Relaxed structures from a DFT study of N on Si's site next to interstitial O in Si (Fd-3m)

They can include metastable forms, forms that only their symmetry keeps from distorting, and reference structures, such as a clean host or a free molecule. Many lattices were held, and may come from another functional. Learned potentials proposed many of the starting structures, and made any amorphous part.

A supercell with the defect (1 N, 1 O and 215 Si atoms, charge +1), relaxed in r2SCAN:
217
Lattice="16.3327 0 0 0 0 16.3327 0 -16.3327 0" pbc="T T T"
Si 14.289 -7.452 0.649
Si 3.371 -2.04 0.647
Si 6.122 -15.656 0.681
Si 11.567 -15.654 0.683
Si 0.683 -15.646 0.685
Si 3.403 -12.933 0.68
Si 8.845 -12.93 0.682
Si 14.287 -12.949 0.661
Si 0.68 -10.203 0.675
Si 6.124 -10.209 0.679
Si 11.57 -10.207 0.682
Si 3.404 -7.487 0.67
Si 8.846 -7.487 0.681
Si 0.673 -4.757 0.668
Si 6.125 -4.763 0.672
Si 11.566 -4.768 0.683
Si 8.872 -2.042 0.655
Si 14.289 -2.039 0.681
Si 4.762 -14.294 2.044
Si 10.207 -14.291 2.045
Si 15.65 -14.288 2.041
Si 2.04 -11.571 2.037
Si 7.485 -11.569 2.043
Si 12.93 -11.576 2.037
Si 4.764 -8.847 2.037
Si 10.21 -8.846 2.045
Si 15.646 -8.843 2.012
Si 2.04 -6.128 2.023
Si 7.487 -6.123 2.04
Si 12.931 -6.121 2.04
Si 4.756 -3.399 2.014
Si 10.212 -3.4 2.039
Si 15.651 -3.401 2.039
Si 2.041 -0.681 2.038
Si 7.504 -0.684 2.023
Si 12.931 -0.679 2.043
Si 3.399 -15.657 3.408
Si 8.846 -15.656 3.405
Si 14.292 -15.652 3.403
Si 0.678 -12.931 3.406
Si 6.125 -12.934 3.403
Si 11.571 -12.931 3.407
Si 3.407 -10.218 3.395
Si 8.848 -10.209 3.403
Si 14.291 -10.206 3.408
Si 0.684 -7.513 3.372
Si 6.129 -7.49 3.398
Si 11.574 -7.484 3.406
Si 3.414 -4.771 3.379
Si 8.855 -4.763 3.402
Si 14.293 -4.764 3.401
Si 0.682 -2.044 3.399
Si 6.139 -2.047 3.388
Si 11.571 -2.042 3.404
Si 15.653 -6.168 4.72
Si 2.056 -3.415 4.738
Si 2.031 -14.296 4.775
Si 7.483 -14.294 4.766
Si 12.933 -14.294 4.769
Si 4.765 -11.575 4.763
Si 10.21 -11.567 4.766
Si 15.648 -11.587 4.782
Si 2.044 -8.865 4.75
Si 7.49 -8.847 4.763
Si 12.935 -8.829 4.783
Si 4.772 -6.129 4.755
Si 10.22 -6.117 4.771
Si 7.513 -3.399 4.77
Si 12.936 -3.397 4.767
Si 4.774 -0.689 4.754
Si 10.213 -0.682 4.767
Si 15.655 -0.68 4.76
Si 0.718 -4.849 6.041
Si 0.67 -15.665 6.143
Si 6.119 -15.657 6.129
Si 11.573 -15.655 6.127
Si 3.399 -12.933 6.128
Si 8.848 -12.933 6.124
Si 0.678 -10.213 6.127
Si 6.132 -10.218 6.12
Si 11.574 -10.206 6.128
Si 3.42 -7.514 6.107
Si 8.857 -7.487 6.123
Si 6.148 -4.771 6.113
Si 11.582 -4.751 6.141
Si 3.417 -2.065 6.111
Si 14.312 -2.046 6.126
Si 14.292 -12.969 6.165
Si 14.294 -7.452 6.157
Si 8.88 -2.04 6.156
Si 15.697 -3.501 7.364
Si 4.753 -14.296 7.496
Si 10.209 -14.291 7.485
Si 2.034 -11.578 7.493
Si 7.49 -11.571 7.488
Si 12.932 -11.57 7.49
Si 4.777 -8.865 7.483
Si 10.222 -8.836 7.492
Si 15.653 -8.844 7.487
Si 2.064 -6.159 7.463
Si 7.504 -6.128 7.487
Si 12.947 -6.054 7.544
Si 4.79 -3.416 7.471
Si 10.259 -3.399 7.539
Si 2.057 -0.693 7.472
Si 7.489 -0.681 7.487
Si 12.935 -0.686 7.493
Si 15.642 -14.352 7.562
Si 0.847 -2.298 8.683
Si 8.842 -15.646 8.845
Si 6.122 -12.93 8.849
Si 11.542 -12.903 8.846
Si 3.4 -10.213 8.849
Si 8.853 -10.205 8.847
Si 14.29 -10.205 8.849
Si 0.687 -7.487 8.84
Si 6.157 -7.515 8.843
Si 3.49 -4.851 8.809
Si 6.128 -2.044 8.845
Si 3.384 -15.664 8.858
Si 0.666 -12.94 8.861
Si 11.586 -7.463 8.853
Si 8.859 -4.757 8.854
Si 14.345 -4.66 8.916
Si 11.631 -2.008 8.925
Si 14.193 -15.677 8.954
O 16.073 -1.81 9.806
Si 1.965 -14.352 10.218
Si 7.486 -14.289 10.209
Si 12.877 -14.24 10.23
Si 4.745 -11.587 10.212
Si 10.2 -11.557 10.216
Si 15.647 -11.565 10.213
Si 2.041 -8.844 10.207
Si 7.516 -8.845 10.214
Si 12.933 -8.839 10.21
Si 4.809 -6.17 10.208
Si 10.263 -6.069 10.209
Si 15.663 -6.117 10.197
Si 2.167 -3.505 10.162
Si 7.488 -3.401 10.209
Si 4.767 -0.681 10.205
Si 10.198 -0.666 10.212
Si 13.104 -3.191 10.406
Si 15.235 -0.712 10.628
Si 0.612 -4.66 11.514
Si 3.401 -2.047 11.547
Si 6.124 -15.652 11.568
Si 11.61 -15.701 11.567
Si 3.362 -12.968 11.568
Si 8.867 -12.95 11.573
Si 14.277 -12.91 11.583
Si 0.678 -10.205 11.57
Si 6.119 -10.206 11.569
Si 11.566 -10.197 11.57
Si 3.371 -7.453 11.565
Si 8.878 -7.452 11.571
Si 14.296 -7.473 11.564
Si 6.126 -4.764 11.568
Si 11.641 -4.686 11.599
Si 8.847 -2.039 11.571
Si 0.572 -15.673 11.67
N 14.186 -1.949 11.675
Si 15.454 -3.19 12.755
Si 13.046 -0.838 12.815
Si 4.758 -14.294 12.927
Si 10.237 -14.324 12.943
Si 2.037 -11.569 12.928
Si 7.49 -11.576 12.93
Si 12.921 -11.552 12.938
Si 4.745 -8.829 12.925
Si 10.208 -8.839 12.931
Si 15.65 -8.839 12.927
Si 1.983 -6.054 12.912
Si 7.488 -6.121 12.929
Si 12.929 -6.124 12.931
Si 4.76 -3.397 12.924
Si 10.201 -3.401 12.936
Si 2.033 -0.687 12.923
Si 7.485 -0.679 12.929
Si 15.629 -14.238 12.986
Si 14.262 -4.685 14.218
Si 0.601 -2.008 14.228
Si 3.4 -15.656 14.286
Si 8.845 -15.654 14.292
Si 14.294 -15.701 14.251
Si 0.681 -12.902 14.32
Si 6.121 -12.931 14.289
Si 11.568 -12.93 14.292
Si 3.4 -10.206 14.286
Si 8.845 -10.207 14.29
Si 14.29 -10.197 14.294
Si 0.675 -7.463 14.273
Si 6.121 -7.484 14.286
Si 11.565 -7.484 14.295
Si 3.386 -4.751 14.278
Si 8.844 -4.767 14.294
Si 11.603 -2.061 14.258
Si 6.124 -2.042 14.288
Si 12.917 -14.324 15.623
Si 2.035 -8.835 15.638
Si 4.756 -6.117 15.64
Si 15.651 -6.069 15.597
Si 1.988 -3.399 15.601
Si 7.489 -3.4 15.648
Si 4.76 -0.682 15.647
Si 10.24 -0.671 15.62
Si 2.042 -14.291 15.651
Si 7.483 -14.291 15.653
Si 4.762 -11.567 15.65
Si 10.207 -11.568 15.653
Si 15.645 -11.555 15.662
Si 7.483 -8.846 15.65
Si 12.929 -8.84 15.652
Si 10.206 -6.125 15.654
Si 12.924 -3.402 15.659
Si 15.649 -0.666 15.663
